Relaxed structures from a DFT study of one Zn atom on free-standing monolayer 1H-WS2 with one S vacancy in the upper face

They can include metastable forms and reference structures, such as a clean host or a free molecule. Learned potentials proposed many of the starting structures, and made any amorphous part.

A slab (S53W27Zn), relaxed in r2SCAN+rVV10:
81
Lattice="14.2655 8.2362 0 -14.2655 8.2362 0 0 0 17" pbc="T T F"
S -1.594 2.767 6.817
S 1.592 2.766 6.817
S -11.073 8.232 6.817
S 11.071 8.232 6.817
S -1.6 13.709 6.818
S 1.599 13.709 6.817
S -0.001 -0.001 6.852
S -4.76 2.747 6.855
S 4.758 2.747 6.855
S -9.508 5.489 6.855
S -6.34 5.491 6.858
S -3.175 5.495 6.855
S -0.001 5.494 6.855
S 3.172 5.494 6.855
S 6.338 5.491 6.858
S 9.506 5.489 6.855
S -7.92 8.237 6.855
S -4.756 8.236 6.862
S -1.587 8.237 6.858
S 1.585 8.236 6.858
S 4.754 8.236 6.862
S 7.918 8.237 6.855
S -6.341 10.98 6.858
S -3.172 10.977 6.856
S -0.001 10.977 6.856
S 3.171 10.976 6.856
S 6.339 10.98 6.858
W -1.618 0.933 8.357
W 1.617 0.933 8.357
W -0.001 3.645 8.4
W -6.343 3.661 8.421
W -3.169 3.661 8.412
W 3.166 3.661 8.412
W 6.341 3.661 8.42
W -11.108 6.413 8.401
W -7.925 6.408 8.419
W -4.756 6.405 8.424
W -1.588 6.405 8.419
W 1.586 6.405 8.419
W 4.754 6.404 8.424
W 7.923 6.407 8.419
W 11.107 6.413 8.4
W -9.511 9.148 8.412
W -0.001 9.149 8.421
W 9.509 9.148 8.412
W -6.342 9.152 8.424
W -3.17 9.152 8.424
W 3.168 9.151 8.424
W 6.34 9.151 8.424
W -4.755 11.895 8.419
W -1.588 11.899 8.413
W 1.587 11.898 8.413
W 4.753 11.895 8.419
W 0 14.604 8.358
S -4.754 2.744 9.977
S -1.572 2.723 9.966
S 1.569 2.722 9.966
S 4.752 2.743 9.977
S -9.523 5.497 9.972
S -6.344 5.49 9.985
S -3.168 5.486 9.983
S -0.001 5.476 9.971
S 3.166 5.485 9.983
S 6.342 5.49 9.985
S 9.521 5.497 9.971
S -11.122 8.234 9.966
S -7.931 8.236 9.983
S -4.756 8.236 9.987
S -1.584 8.234 9.985
S 1.582 8.233 9.985
S 4.754 8.235 9.987
S 7.93 8.236 9.983
S 11.12 8.234 9.966
S -6.34 10.984 9.985
S -3.168 10.986 9.984
S -0.001 10.984 9.978
S 3.166 10.986 9.984
S 6.338 10.984 9.985
S -1.574 13.751 9.967
S 1.573 13.75 9.967
Zn 0 0 10.183

A slab (S53W27Zn), relaxed in r2SCAN+rVV10:
81
Lattice="14.2655 8.2362 0 -14.2655 8.2362 0 0 0 17" pbc="T T F"
S -0.001 0.022 5.797
S -1.599 2.751 5.904
S 1.597 2.751 5.904
S -9.51 5.512 5.947
S -0.001 5.514 5.947
S 9.508 5.512 5.947
S -11.104 8.277 5.904
S 11.102 8.277 5.904
S -1.566 13.746 5.904
S 1.564 13.746 5.904
S -4.76 2.769 5.957
S 4.757 2.769 5.957
S -6.341 5.514 5.966
S -3.174 5.509 5.961
S 3.171 5.509 5.961
S 6.339 5.514 5.966
S -7.928 8.262 5.961
S -4.756 8.258 5.973
S -1.587 8.258 5.967
S 1.585 8.258 5.967
S 4.754 8.258 5.973
S 7.926 8.262 5.961
S -6.34 11.003 5.966
S -3.167 11.003 5.961
S -0.001 10.999 5.956
S 3.165 11.003 5.961
S 6.338 11.003 5.966
W -1.515 0.896 7.414
W 1.513 0.896 7.413
W -0.001 14.746 7.413
W -0.001 3.646 7.474
W -6.34 3.682 7.527
W -3.161 3.663 7.51
W 3.159 3.663 7.51
W 6.338 3.682 7.527
W -11.128 6.446 7.474
W -7.936 6.431 7.521
W -4.754 6.423 7.531
W -1.584 6.417 7.521
W 1.582 6.417 7.521
W 4.752 6.423 7.531
W 7.934 6.431 7.521
W 11.126 6.446 7.474
W -9.533 9.174 7.51
W -6.346 9.174 7.531
W -3.168 9.177 7.531
W -0.001 9.175 7.527
W 3.166 9.177 7.531
W 6.344 9.174 7.531
W 9.531 9.174 7.51
W -4.748 11.925 7.521
W -1.574 11.937 7.51
W 1.572 11.937 7.51
W 4.746 11.925 7.521
S -1.537 2.678 9.028
S 1.535 2.678 9.028
S -11.199 8.26 9.028
S 11.197 8.26 9.028
S -1.533 13.836 9.028
S 1.531 13.836 9.028
S -4.741 2.758 9.081
S 4.739 2.758 9.081
S -9.549 5.534 9.065
S -6.349 5.514 9.089
S -3.16 5.489 9.084
S -0.001 5.469 9.065
S 3.158 5.489 9.084
S 6.347 5.514 9.089
S 9.547 5.534 9.065
S -7.952 8.26 9.084
S -4.756 8.258 9.094
S -1.583 8.251 9.089
S 1.581 8.251 9.089
S 4.754 8.258 9.094
S 7.95 8.26 9.084
S -6.336 11.01 9.089
S -3.157 11.025 9.084
S -0.001 11.021 9.081
S 3.155 11.025 9.084
S 6.334 11.01 9.089
Zn 0 0.032 11.203

A slab (S53W27Zn), relaxed in r2SCAN+rVV10:
81
Lattice="14.2655 8.2362 0 -14.2655 8.2362 0 0 0 17" pbc="T T F"
Zn -1.736 15.465 5.417
S 0.004 0.003 8.293
S -4.759 2.748 8.447
S -1.596 2.73 8.392
S 1.599 2.728 8.396
S 4.759 2.748 8.447
S -9.508 5.491 8.435
S -3.172 5.487 8.45
S 0.001 5.493 8.435
S 9.508 5.49 8.432
S -11.104 8.258 8.396
S 11.1 8.258 8.396
S -0.001 10.978 8.447
S 3.165 10.983 8.45
S -1.564 13.721 8.396
S 1.565 13.726 8.392
S -6.34 5.493 8.456
S 3.173 5.487 8.45
S 6.34 5.493 8.455
S -7.928 8.241 8.45
S -4.755 8.236 8.462
S -1.586 8.236 8.456
S 1.587 8.237 8.456
S 4.755 8.237 8.462
S 7.927 8.243 8.45
S -6.339 10.981 8.455
S -3.164 10.981 8.45
S 6.339 10.981 8.456
W -1.515 0.874 9.904
W 1.516 0.876 9.912
W -0.001 14.724 9.904
W -3.16 3.641 9.999
W 0.001 3.626 9.962
W 3.161 3.642 10.001
W -6.339 3.661 10.017
W 6.34 3.661 10.015
W -11.125 6.425 9.963
W -7.934 6.41 10.01
W -4.753 6.401 10.021
W -1.583 6.396 10.01
W 1.584 6.396 10.01
W 4.753 6.402 10.02
W 7.935 6.411 10.008
W 11.126 6.424 9.959
W -9.531 9.154 10.001
W -6.345 9.152 10.02
W -3.167 9.155 10.021
W 0 9.153 10.017
W 3.167 9.157 10.02
W 6.345 9.153 10.021
W 9.53 9.154 10.003
W -4.746 11.903 10.009
W -1.573 11.914 10.004
W 1.573 11.916 9.999
W 4.747 11.904 10.01
S -1.535 2.657 11.516
S 1.536 2.661 11.52
S -11.193 8.237 11.52
S 11.196 8.235 11.518
S -1.536 13.815 11.518
S 1.533 13.815 11.516
S -4.74 2.739 11.572
S 4.742 2.738 11.571
S 0 5.448 11.553
S -9.547 5.513 11.553
S -6.348 5.493 11.578
S -3.158 5.468 11.573
S 3.159 5.469 11.574
S 6.349 5.493 11.577
S 9.549 5.513 11.551
S -7.95 8.238 11.574
S -4.755 8.236 11.583
S -1.582 8.229 11.578
S 1.583 8.229 11.578
S 4.755 8.237 11.583
S 7.949 8.237 11.575
S -6.334 10.989 11.577
S -3.157 11.003 11.575
S 0.001 10.999 11.572
S 3.156 11.004 11.573
S 6.335 10.989 11.578

A slab (S53W27Zn), relaxed in r2SCAN+rVV10:
81
Lattice="14.2655 8.2362 0 -14.2655 8.2362 0 0 0 17" pbc="T T F"
Zn 12.553 9.223 5.475
S -14.263 8.233 8.232
S -1.596 2.733 8.333
S 1.6 2.727 8.337
S -11.104 8.255 8.338
S 11.1 8.25 8.334
S -1.563 13.721 8.337
S 1.564 13.724 8.338
S -4.759 2.747 8.386
S 4.759 2.746 8.389
S -9.509 5.489 8.378
S -6.34 5.491 8.397
S -3.172 5.486 8.391
S 0.002 5.492 8.378
S 3.174 5.485 8.393
S 6.34 5.491 8.398
S -7.928 8.239 8.393
S -4.755 8.235 8.404
S -1.586 8.234 8.398
S 1.587 8.235 8.398
S 4.755 8.235 8.404
S 7.927 8.239 8.391
S -6.339 10.979 8.398
S -3.165 10.979 8.393
S 0 10.976 8.389
S 3.165 10.981 8.393
S 6.339 10.98 8.397
S -4.756 13.723 8.378
W -1.517 0.875 9.841
W 1.514 0.874 9.851
W -3.16 3.639 9.941
W 0.002 3.624 9.906
W 3.162 3.641 9.943
W -11.126 6.422 9.905
W -9.532 9.152 9.942
W 9.532 9.152 9.941
W -1.573 11.912 9.943
W 1.573 11.913 9.942
W -3.138 14.657 9.906
W -0.001 14.722 9.851
W -6.339 3.659 9.957
W -7.935 6.408 9.952
W -4.753 6.4 9.962
W -1.583 6.394 9.952
W 1.585 6.395 9.953
W 4.754 6.4 9.963
W 7.936 6.408 9.952
W -6.345 9.15 9.963
W -3.167 9.154 9.963
W 0 9.151 9.959
W 3.168 9.155 9.963
W 6.346 9.151 9.962
W -7.926 11.895 9.959
W -4.747 11.901 9.953
W 4.747 11.902 9.952
S -4.74 2.735 11.511
S -1.536 2.655 11.458
S 1.536 2.658 11.461
S 4.741 2.736 11.514
S 0.001 5.446 11.496
S -9.547 5.511 11.496
S -6.348 5.49 11.52
S -3.159 5.465 11.515
S 3.16 5.467 11.517
S 6.349 5.491 11.52
S -11.196 8.236 11.461
S -7.951 8.236 11.516
S -4.755 8.234 11.525
S -1.582 8.227 11.52
S 1.583 8.228 11.521
S 4.756 8.235 11.525
S 7.952 8.237 11.515
S 11.197 8.237 11.458
S -6.335 10.986 11.521
S -3.156 11.001 11.517
S 0 10.997 11.514
S 3.156 11.002 11.516
S 6.336 10.987 11.52
S -4.717 13.747 11.496
S -1.535 13.811 11.461
S 1.534 13.812 11.461

A slab (S53W27Zn), relaxed in r2SCAN+rVV10:
81
Lattice="14.2655 8.2362 0 -14.2655 8.2362 0 0 0 17" pbc="T T F"
Zn 0 1.973 5.418
S -0.001 16.465 8.292
S -1.603 2.729 8.395
S 1.601 2.729 8.395
S 4.758 2.746 8.446
S -3.175 5.484 8.449
S -0.001 5.491 8.431
S 3.173 5.484 8.449
S -7.929 8.238 8.449
S 7.927 8.238 8.449
S -11.105 8.252 8.391
S 11.103 8.252 8.391
S -3.166 10.979 8.45
S -0.001 10.975 8.446
S 3.164 10.979 8.45
S 9.506 10.982 8.446
S -4.758 13.723 8.435
S -1.563 13.721 8.396
S 1.561 13.721 8.396
S 4.756 13.723 8.435
S -6.341 5.49 8.455
S 6.339 5.49 8.455
S -4.757 8.234 8.461
S -1.588 8.234 8.454
S 1.586 8.234 8.454
S 4.755 8.234 8.461
S -6.34 10.978 8.455
S 6.338 10.978 8.455
W -1.515 0.874 9.903
W 1.513 0.874 9.903
W -0.001 14.719 9.912
W -3.163 3.64 10.002
W -0.001 3.623 9.958
W 3.161 3.64 10.002
W -7.936 6.407 10.009
W -4.755 6.399 10.02
W -1.585 6.393 10.008
W 1.583 6.393 10.008
W 4.753 6.399 10.02
W 7.934 6.407 10.009
W -6.347 9.149 10.02
W -0.001 9.15 10.015
W 6.345 9.149 10.02
W -9.534 9.15 9.998
W -3.168 9.153 10.02
W 3.166 9.153 10.02
W 9.532 9.15 9.998
W -7.927 11.894 10.016
W -4.748 11.9 10.009
W -1.574 11.911 10
W 1.572 11.911 10
W 4.746 11.9 10.009
W 7.925 11.894 10.016
W -3.14 14.657 9.962
W 3.138 14.657 9.962
S -1.535 2.657 11.517
S 1.533 2.657 11.517
S -0.001 5.444 11.55
S -11.199 8.235 11.515
S 11.197 8.235 11.515
S -1.537 13.809 11.519
S 1.535 13.809 11.519
S -6.35 5.49 11.577
S -3.16 5.467 11.574
S 3.158 5.467 11.574
S 6.348 5.49 11.577
S -7.953 8.236 11.572
S -4.757 8.234 11.582
S -1.583 8.225 11.576
S 1.581 8.225 11.576
S 4.755 8.234 11.582
S 7.951 8.235 11.572
S -9.525 10.97 11.571
S -6.336 10.985 11.577
S -3.158 11 11.573
S -0.001 10.995 11.57
S 3.155 11 11.573
S 6.334 10.985 11.577
S 9.523 10.97 11.571
S -4.719 13.746 11.552
S 4.717 13.746 11.552
